Relaxed structures from a DFT study of N2H4 adsorbed on β-Si3N4(0001) with 6.0 F and 6.0 NH per nm²

They can include metastable forms and reference structures, such as a clean host or a free molecule. Learned potentials proposed many of the starting structures, and made any amorphous part.

A slab (F9H31N62Si45), relaxed in r2SCAN+rVV10 with the first 60 atoms held:
147
Lattice="13.1581 0 0 -6.5791 11.3953 0 0 0 25" pbc="T T F"
H 10.907 0.976 5
H 6.859 1.361 5
H 1.971 1.461 5
H 4.328 4.775 5
H 0.28 5.159 5
H 8.55 5.26 5
H -2.251 8.573 5
H 6.859 8.957 5
H 1.971 9.058 5
H 4.546 1.866 5.36
H -0.657 2.727 5.36
H 9.268 3.005 5.359
H -2.033 5.664 5.36
H 5.922 6.525 5.36
H 2.689 6.803 5.359
H 4.546 9.463 5.36
H -0.657 10.323 5.36
H -3.89 10.602 5.359
N 8.772 0 6.197
Si 10.487 0.212 6.197
Si 7.731 1.379 6.197
Si 1.52 2.207 6.197
N -0.203 2.392 6.197
N 4.609 2.426 6.197
N 8.752 2.779 6.197
N 2.193 3.798 6.197
Si 3.908 4.011 6.197
Si 1.152 5.177 6.197
Si 8.099 6.006 6.197
N -1.97 6.225 6.197
N 6.376 6.191 6.197
N 2.173 6.577 6.197
N -4.386 7.597 6.197
Si -2.672 7.809 6.197
Si 7.731 8.975 6.197
Si 1.52 9.804 6.197
N -0.203 9.989 6.197
N 4.609 10.023 6.197
N -4.406 10.375 6.197
N 4.386 0 7.649
N 10.985 1.02 7.649
N 1.97 1.372 7.649
N 6.782 1.406 7.649
Si 5.059 1.591 7.649
Si -1.152 2.42 7.649
Si 9.251 3.586 7.649
N -2.193 3.799 7.649
N 4.406 4.818 7.649
N 0.203 5.205 7.649
N 8.549 5.171 7.649
Si -1.52 5.389 7.649
Si 5.427 6.218 7.649
Si 2.672 7.384 7.649
N 4.386 7.597 7.649
N -2.173 8.617 7.649
N 1.97 8.969 7.649
N 6.782 9.003 7.649
Si 5.059 9.188 7.649
Si -1.152 10.017 7.649
Si -3.908 11.183 7.649
Si 10.49 0.199 9.093
Si 7.74 1.384 9.091
Si 1.508 2.213 9.092
N -0.219 2.388 9.105
N 4.62 2.418 9.101
N 8.757 2.793 9.102
N 2.192 3.801 9.107
Si 3.908 4.002 9.093
Si 1.16 5.189 9.096
Si 8.093 6.008 9.09
N -1.954 6.214 9.105
N 6.363 6.184 9.107
N 2.176 6.595 9.105
N -4.387 7.597 9.1
Si -2.671 7.797 9.089
Si 7.734 8.979 9.095
Si 1.509 9.805 9.095
N -0.219 9.985 9.101
N 4.624 10.012 9.107
N -4.412 10.392 9.103
N 2.193 11.393 9.105
N 10.945 1.029 10.536
N 1.987 1.402 10.539
N 6.791 1.376 10.534
N 4.372 4.821 10.545
N 0.222 5.183 10.547
N 8.603 5.201 10.527
N -2.214 8.626 10.531
N 1.981 8.991 10.545
N 6.789 8.954 10.543
Si 5.075 1.584 10.56
Si -1.163 2.401 10.571
Si 9.253 3.6 10.565
Si -1.497 5.388 10.573
Si 5.414 6.206 10.57
Si 2.664 7.399 10.579
Si 5.069 9.187 10.585
Si -1.176 10.009 10.556
Si -3.923 11.202 10.565
N 4.374 0.003 10.652
N -2.186 3.797 10.675
N 4.385 7.595 10.655
N -0.146 2.348 11.95
N 4.6 2.482 11.938
N 8.686 2.746 11.94
N 6.439 6.122 11.948
N -1.966 6.301 11.946
N -0.168 9.981 11.929
N -4.469 10.34 11.94
Si 10.463 0.216 11.978
Si 7.727 1.35 11.978
Si 1.538 2.218 11.984
Si 3.874 4.006 11.974
Si 1.162 5.171 11.993
Si 8.133 6.012 11.969
N 2.144 6.543 11.965
Si -2.696 7.827 11.973
Si 7.727 8.948 11.983
Si 1.514 9.819 11.981
N 4.604 10.087 11.956
N 2.187 3.799 12.147
N 8.77 7.593 12.119
N 2.186 11.391 12.135
H 4.617 1.951 12.8
H -0.615 2.598 12.811
H 9.156 3.004 12.799
H -1.911 5.79 12.819
H 5.974 5.799 12.786
H 2.667 6.812 12.807
H -0.638 10.188 12.801
H -4.043 10.638 12.808
H 4.576 9.601 12.87
F 10.91 1.073 13.251
F 6.77 1.342 13.256
F 2.042 1.397 13.258
F 4.38 4.801 13.273
F 0.193 5.137 13.262
F 8.595 5.193 13.257
F -2.245 8.666 13.253
F 6.806 8.941 13.282
F 1.892 9.002 13.289
H 5.007 7.356 13.567
N 4.212 7.478 14.184
N 4.268 8.837 14.635
H 4.323 6.818 14.95
H 3.351 9.082 14.985
H 4.956 8.968 15.37

A slab (F9H31N62Si45), relaxed in r2SCAN+rVV10 with the first 60 atoms held:
147
Lattice="13.1581 0 0 -6.5791 11.3953 0 0 0 25" pbc="T T F"
H 10.907 0.976 5
H 6.859 1.361 5
H 1.971 1.461 5
H 4.328 4.775 5
H 0.28 5.159 5
H 8.55 5.26 5
H -2.251 8.573 5
H 6.859 8.957 5
H 1.971 9.058 5
H 4.546 1.866 5.36
H -0.657 2.727 5.36
H 9.268 3.005 5.359
H -2.033 5.664 5.36
H 5.922 6.525 5.36
H 2.689 6.803 5.359
H 4.546 9.463 5.36
H -0.657 10.323 5.36
H -3.89 10.602 5.359
N 8.772 0 6.197
Si 10.487 0.212 6.197
Si 7.731 1.379 6.197
Si 1.52 2.207 6.197
N -0.203 2.392 6.197
N 4.609 2.426 6.197
N 8.752 2.779 6.197
N 2.193 3.798 6.197
Si 3.908 4.011 6.197
Si 1.152 5.177 6.197
Si 8.099 6.006 6.197
N -1.97 6.225 6.197
N 6.376 6.191 6.197
N 2.173 6.577 6.197
N -4.386 7.597 6.197
Si -2.672 7.809 6.197
Si 7.731 8.975 6.197
Si 1.52 9.804 6.197
N -0.203 9.989 6.197
N 4.609 10.023 6.197
N -4.406 10.375 6.197
N 4.386 0 7.649
N 10.985 1.02 7.649
N 1.97 1.372 7.649
N 6.782 1.406 7.649
Si 5.059 1.591 7.649
Si -1.152 2.42 7.649
Si 9.251 3.586 7.649
N -2.193 3.799 7.649
N 4.406 4.818 7.649
N 0.203 5.205 7.649
N 8.549 5.171 7.649
Si -1.52 5.389 7.649
Si 5.427 6.218 7.649
Si 2.672 7.384 7.649
N 4.386 7.597 7.649
N -2.173 8.617 7.649
N 1.97 8.969 7.649
N 6.782 9.003 7.649
Si 5.059 9.188 7.649
Si -1.152 10.017 7.649
Si -3.908 11.183 7.649
N 8.771 0 9.1
Si 10.487 0.2 9.089
Si 7.734 1.383 9.094
Si 1.509 2.208 9.095
N -0.22 2.389 9.101
N 4.624 2.415 9.107
N 8.746 2.795 9.103
N 2.193 3.796 9.105
Si 3.911 3.998 9.093
Si 1.161 5.182 9.091
Si 8.087 6.012 9.092
N -1.959 6.217 9.101
N 6.36 6.186 9.104
N 2.178 6.591 9.102
N -4.387 7.599 9.107
Si -2.671 7.801 9.093
Si 7.739 8.988 9.096
Si 1.514 9.806 9.09
N -0.216 9.983 9.107
N 4.625 10.013 9.105
N -4.403 10.393 9.105
N 10.944 1.029 10.531
N 1.981 1.395 10.546
N 6.789 1.357 10.543
N 4.366 4.828 10.536
N 0.212 5.174 10.534
N 8.567 5.2 10.538
N -2.207 8.62 10.545
N 2.024 8.999 10.527
N 6.801 8.981 10.547
Si 5.069 1.59 10.585
Si -1.176 2.412 10.557
Si 9.235 3.605 10.565
Si -1.504 5.382 10.56
Si 5.416 6.199 10.571
Si 2.674 7.398 10.565
Si 5.083 9.186 10.573
Si -1.165 10.004 10.57
Si -3.915 11.197 10.579
N 10.954 3.801 10.652
N 4.394 7.596 10.675
N -2.194 11.393 10.656
N -0.168 2.384 11.929
N 8.689 2.744 11.94
N 6.433 6.146 11.949
N -1.979 6.28 11.938
N 2.107 6.545 11.94
N -0.139 9.92 11.947
N 4.614 10.1 11.946
Si 10.462 0.23 11.973
Si 7.727 1.351 11.983
Si 1.514 2.223 11.981
N 4.604 2.491 11.956
Si 3.884 4.015 11.978
Si 1.147 5.149 11.978
Si 8.117 6.017 11.984
Si -2.705 7.805 11.974
Si 7.741 8.969 11.993
Si 1.554 9.811 11.968
N -4.436 10.342 11.965
N 2.187 3.795 12.135
N 8.767 7.597 12.147
N 2.191 11.391 12.119
H -0.638 2.592 12.801
H 9.115 3.041 12.808
H -1.963 5.75 12.8
H 5.964 6.396 12.811
H 2.576 6.803 12.799
H -0.604 9.6 12.787
H 4.669 9.589 12.818
H -3.914 10.611 12.808
H 4.577 2.006 12.869
F 10.913 1.069 13.254
F 6.806 1.344 13.281
F 1.893 1.406 13.289
F 4.33 4.873 13.25
F 0.191 5.141 13.256
F 8.621 5.196 13.257
F -2.199 8.6 13.272
F 6.772 8.934 13.262
F 2.017 8.992 13.257
H -1.582 11.158 13.549
N -2.368 11.276 14.178
N 4.27 1.238 14.633
H -2.245 10.614 14.94
H 3.357 1.481 14.994
H 4.966 1.366 15.361

A slab (F9H31N62Si45), relaxed in r2SCAN+rVV10 with the first 60 atoms held:
147
Lattice="13.1581 0 0 -6.5791 11.3953 0 0 0 25" pbc="T T F"
H 10.907 0.976 5
H 6.859 1.361 5
H 1.971 1.461 5
H 4.328 4.775 5
H 0.28 5.159 5
H 8.55 5.26 5
H -2.251 8.573 5
H 6.859 8.957 5
H 1.971 9.058 5
H 4.546 1.866 5.36
H -0.657 2.727 5.36
H 9.268 3.005 5.359
H -2.033 5.664 5.36
H 5.922 6.525 5.36
H 2.689 6.803 5.359
H 4.546 9.463 5.36
H -0.657 10.323 5.36
H -3.89 10.602 5.359
N 8.772 0 6.197
Si 10.487 0.212 6.197
Si 7.731 1.379 6.197
Si 1.52 2.207 6.197
N -0.203 2.392 6.197
N 4.609 2.426 6.197
N 8.752 2.779 6.197
N 2.193 3.798 6.197
Si 3.908 4.011 6.197
Si 1.152 5.177 6.197
Si 8.099 6.006 6.197
N -1.97 6.225 6.197
N 6.376 6.191 6.197
N 2.173 6.577 6.197
N -4.386 7.597 6.197
Si -2.672 7.809 6.197
Si 7.731 8.975 6.197
Si 1.52 9.804 6.197
N -0.203 9.989 6.197
N 4.609 10.023 6.197
N -4.406 10.375 6.197
N 4.386 0 7.649
N 10.985 1.02 7.649
N 1.97 1.372 7.649
N 6.782 1.406 7.649
Si 5.059 1.591 7.649
Si -1.152 2.42 7.649
Si 9.251 3.586 7.649
N -2.193 3.799 7.649
N 4.406 4.818 7.649
N 0.203 5.205 7.649
N 8.549 5.171 7.649
Si -1.52 5.389 7.649
Si 5.427 6.218 7.649
Si 2.672 7.384 7.649
N 4.386 7.597 7.649
N -2.173 8.617 7.649
N 1.97 8.969 7.649
N 6.782 9.003 7.649
Si 5.059 9.188 7.649
Si -1.152 10.017 7.649
Si -3.908 11.183 7.649
N 8.77 0 9.106
Si 10.486 0.201 9.091
Si 7.737 1.386 9.094
Si 1.511 2.209 9.093
N -0.217 2.385 9.101
N 4.622 2.412 9.108
N 8.757 2.792 9.1
N 2.195 3.796 9.105
Si 3.913 3.996 9.095
Si 1.163 5.183 9.091
Si 8.087 6.012 9.091
N -1.955 6.218 9.103
N 6.359 6.185 9.106
N 2.178 6.593 9.105
N -4.386 7.599 9.104
Si -2.668 7.801 9.093
Si 7.739 8.983 9.091
Si 1.506 9.806 9.095
N -0.221 9.983 9.107
N 4.619 10.011 9.104
N -4.405 10.392 9.101
N 10.952 1.026 10.535
N 1.984 1.391 10.541
N 6.796 1.383 10.544
N 4.375 4.813 10.545
N 0.221 5.173 10.537
N 8.575 5.197 10.532
N -2.205 8.62 10.54
N 1.988 8.995 10.542
N 6.791 8.973 10.535
Si 5.075 1.587 10.583
Si -1.164 2.407 10.562
Si 9.258 3.61 10.554
Si -1.493 5.389 10.565
Si 5.412 6.197 10.573
Si 2.661 7.402 10.573
Si 5.073 9.183 10.569
Si -1.159 10.002 10.583
Si -3.912 11.197 10.565
N -2.184 3.804 10.652
N 4.384 7.594 10.675
N -2.195 11.392 10.667
N -0.151 2.365 11.939
N 8.731 2.748 11.926
N 6.436 6.146 11.946
N -1.965 6.289 11.944
N 2.111 6.54 11.949
N 4.61 10.095 11.944
N -4.458 10.325 11.938
Si 10.463 0.229 11.98
Si 7.75 1.374 11.974
Si 1.533 2.216 11.982
N 4.602 2.471 11.967
Si 3.893 4.002 11.99
Si 1.155 5.144 11.982
Si 8.122 6.008 11.978
Si -2.695 7.814 11.978
Si 7.726 8.938 11.975
Si 1.527 9.82 11.984
N -0.154 9.965 11.963
N 8.769 0.004 12.138
N 2.195 3.79 12.141
N 8.769 7.587 12.13
H 4.59 1.913 12.831
H -0.62 2.6 12.804
H 9.149 3.048 12.797
H -1.935 5.764 12.808
H 5.968 6.374 12.814
H 2.566 6.816 12.81
H 4.617 9.564 12.806
H -0.607 10.238 12.848
H -3.893 10.499 12.758
F 10.928 1.063 13.258
F 1.971 1.393 13.276
F 6.857 1.457 13.286
F 4.345 4.858 13.261
F 0.194 5.124 13.257
F 8.618 5.19 13.255
F -2.259 8.643 13.267
F 6.771 8.919 13.253
F 2.041 9.005 13.259
H 3.57 0.112 14.267
N 4.418 0.595 14.532
N -1.128 11.007 14.7
H 6.317 0.122 14.816
H 4.206 1.071 15.407
H -1.278 10.439 15.53
